Relaxed surfaces of NiTi4C2 (I4/mmm)

Miller indices refer to the conventional cell with roughly a = 3.0 Å, c = 18.9 Å. A slab's termination, or an adsorbate's site, needn't be the most stable one. Unless it was free, the lattice is the bulk crystal's, which may come from another functional.

A (110) slab (20 C, 10 Ni and 40 Ti atoms), relaxed in r2SCAN:
70
Lattice="4.3051 0 0 0 18.7617 0 0 0 23.3102" pbc="T T F"
C 2.153 3.559 7.268
C 0 5.822 7.268
C 0 12.94 7.268
C 2.153 15.202 7.268
Ti 2.153 1.512 7.374
Ti 0 3.706 7.442
Ti 2.153 5.675 7.442
Ti 0 7.869 7.374
Ti 0 10.893 7.374
Ti 2.153 13.087 7.442
Ti 0 15.055 7.442
Ti 2.153 17.249 7.374
Ni 0 0 7.598
Ni 2.153 9.381 7.598
Ni 2.153 0 9.492
Ti 0 1.5 9.498
C 0 3.583 9.488
Ti 2.153 3.671 9.527
Ti 0 5.709 9.527
C 2.153 5.797 9.488
Ti 2.153 7.881 9.498
Ni 0 9.381 9.492
Ti 2.153 10.881 9.498
C 2.153 12.964 9.488
Ti 0 13.052 9.527
Ti 2.153 15.09 9.527
C 0 15.178 9.488
Ti 0 17.261 9.498
Ni 0 0 11.655
Ti 2.153 1.488 11.655
C 2.153 3.56 11.655
Ti 0 3.689 11.655
Ti 2.153 5.692 11.655
C 0 5.82 11.655
Ti 0 7.893 11.655
Ni 2.153 9.381 11.655
Ti 0 10.868 11.655
C 0 12.941 11.655
Ti 2.153 13.07 11.655
Ti 0 15.073 11.655
C 2.153 15.201 11.655
Ti 2.153 17.274 11.655
Ni 2.153 0 13.818
Ti 0 1.5 13.812
C 0 3.583 13.822
Ti 2.153 3.671 13.783
Ti 0 5.709 13.783
C 2.153 5.797 13.822
Ti 2.153 7.881 13.812
Ni 0 9.381 13.818
Ti 2.153 10.881 13.812
C 2.153 12.964 13.822
Ti 0 13.052 13.783
Ti 2.153 15.09 13.783
C 0 15.178 13.822
Ti 0 17.261 13.812
Ni 0 0 15.712
Ni 2.153 9.381 15.712
Ti 2.153 1.512 15.936
Ti 0 3.706 15.868
Ti 2.153 5.675 15.868
Ti 0 7.869 15.936
Ti 0 10.893 15.936
Ti 2.153 13.087 15.868
Ti 0 15.055 15.868
Ti 2.153 17.249 15.936
C 2.153 3.559 16.042
C 0 5.822 16.042
C 0 12.94 16.042
C 2.153 15.202 16.042

A (001) slab (4 C, 2 Ni and 8 Ti atoms, net moment 0.3 μB), relaxed in r2SCAN with the first 6 atoms held:
14
Lattice="3.0442 0 0 0 3.0442 0 0 0 31.9671" pbc="T T F"
Ti 0 0 13.049
C 1.522 1.522 13.162
Ti 1.522 1.522 15.236
Ni 0 0 16.731
Ti 1.522 1.522 18.225
C 1.522 1.522 20.3
Ni 1.522 1.522 7.693
Ti 0 0 8.848
C 0 0 10.916
Ti 1.522 1.522 11.039
Ti 0 0 20.417
Ti 1.522 1.522 22.433
C 0 0 22.542
Ti 0 0 24.581

A (112) slab (20 C, 10 Ni and 40 Ti atoms), relaxed in r2SCAN with the first 28 atoms held:
70
Lattice="4.3051 0 0 0 19.2493 0 0 0 25.1902" pbc="T T F"
Ti 0 4.11 10.723
C 2.153 4.22 10.748
Ti 0 13.735 10.723
C 2.153 13.845 10.748
Ti 2.153 6.242 11.212
Ti 2.153 15.867 11.212
Ni 0 7.699 11.546
Ni 0 17.324 11.546
Ti 2.153 9.156 11.88
Ti 2.153 18.78 11.88
C 2.153 1.553 12.344
C 2.153 11.178 12.344
Ti 0 1.663 12.37
Ti 0 11.288 12.37
Ti 2.153 3.629 12.821
C 0 3.739 12.846
Ti 2.153 13.254 12.821
C 0 13.363 12.846
Ti 0 5.761 13.31
Ti 0 15.385 13.31
Ni 2.153 7.218 13.644
Ni 2.153 16.842 13.644
Ti 0 8.674 13.978
Ti 0 18.299 13.978
C 0 1.072 14.442
C 0 10.696 14.442
Ti 2.153 1.182 14.468
Ti 2.153 10.806 14.468
Ni 0 8.972 7.732
Ti 2.153 10.154 7.796
Ti 2.153 0.485 7.859
C 2.153 2.5 8.086
C 2.153 12.172 8.078
Ti 0 2.616 8.272
Ti 0 12.252 8.266
C 0 4.713 8.561
C 0 14.37 8.571
Ti 2.153 4.54 8.706
Ti 2.153 14.183 8.711
Ti 0 6.705 9.082
Ti 0 16.357 9.098
Ni 2.153 8.153 9.489
Ni 2.153 17.784 9.612
Ti 0 0.019 9.721
Ti 0 9.643 9.839
C 0 2.043 10.243
C 0 11.689 10.236
Ti 2.153 2.132 10.304
Ti 2.153 11.764 10.3
Ti 0 3.16 14.886
C 2.153 3.249 14.948
Ti 0 12.777 14.89
C 2.153 12.852 14.954
Ti 2.153 14.898 15.351
Ti 2.153 5.273 15.469
Ni 0 6.758 15.578
Ni 0 16.39 15.702
Ti 2.153 8.184 16.092
Ti 2.153 17.836 16.109
Ti 0 0.752 16.484
Ti 0 10.358 16.479
C 2.153 0.58 16.629
C 2.153 10.171 16.619
Ti 2.153 2.676 16.918
Ti 2.153 12.289 16.924
C 0 2.792 17.104
C 0 12.369 17.112
Ti 0 4.807 17.331
Ti 0 14.387 17.393
Ni 2.153 15.57 17.457

A (114) slab (24 C, 12 Ni and 48 Ti atoms), relaxed in r2SCAN with the first 40 atoms held:
84
Lattice="4.3051 0 0 0 20.6431 0 0 0 27.1478" pbc="T T F"
Ti 0 6.077 11.06
C 2.153 6.18 11.107
Ti 2.153 16.399 11.06
C 0 16.501 11.107
Ti 2.153 1.358 11.263
Ti 0 11.68 11.263
Ti 2.153 8.065 11.972
Ti 0 18.387 11.972
C 2.153 3.244 12.128
C 0 13.566 12.128
Ti 0 3.346 12.175
Ti 2.153 13.668 12.175
Ni 0 9.424 12.596
Ni 2.153 19.745 12.596
Ti 2.153 5.18 13.016
Ti 0 15.501 13.016
C 0 5.282 13.063
C 2.153 15.603 13.063
Ti 0 0.461 13.219
Ti 2.153 10.782 13.219
Ti 0 7.168 13.929
Ti 2.153 17.489 13.929
C 0 2.346 14.084
Ti 2.153 2.449 14.131
C 2.153 12.668 14.084
Ti 0 12.77 14.131
Ni 2.153 8.526 14.552
Ni 0 18.847 14.552
Ti 0 4.282 14.973
C 2.153 4.384 15.02
Ti 2.153 14.603 14.973
C 0 14.706 15.02
Ti 0 9.884 15.175
Ti 2.153 20.206 15.175
Ti 2.153 6.27 15.885
Ti 0 16.591 15.885
C 2.153 1.448 16.041
C 0 11.77 16.041
Ti 0 1.551 16.088
Ti 2.153 11.872 16.088
Ti 2.153 3.235 7.46
Ti 0 13.557 7.46
C 2.153 5.095 8.159
C 0 15.416 8.159
Ti 0 5.139 8.356
Ti 2.153 15.46 8.356
Ni 2.153 1.13 9.007
Ni 0 11.451 9.007
C 0 7.126 9.077
C 2.153 17.448 9.077
Ti 2.153 6.934 9.183
Ti 0 17.256 9.183
Ti 0 2.273 9.254
Ti 2.153 12.595 9.254
Ti 0 8.978 9.955
Ti 2.153 19.3 9.955
C 0 4.153 10.166
Ti 2.153 4.228 10.243
Ti 0 14.549 10.243
C 2.153 14.474 10.166
Ni 2.153 10.306 10.682
Ni 0 20.627 10.682
Ni 0 7.644 16.466
Ni 2.153 17.966 16.466
Ti 2.153 3.4 16.905
Ti 0 13.722 16.905
C 0 3.475 16.982
C 2.153 13.797 16.982
Ti 2.153 8.972 17.193
Ti 0 19.293 17.193
Ti 0 5.355 17.894
Ti 2.153 15.676 17.894
Ti 2.153 0.694 17.965
Ti 0 11.015 17.965
C 0 0.502 18.071
Ni 2.153 6.498 18.141
C 2.153 10.823 18.071
Ni 0 16.82 18.141
Ti 0 2.49 18.792
Ti 2.153 12.811 18.792
C 2.153 2.533 18.989
C 0 12.855 18.989
Ti 2.153 4.393 19.688
Ti 0 14.714 19.688
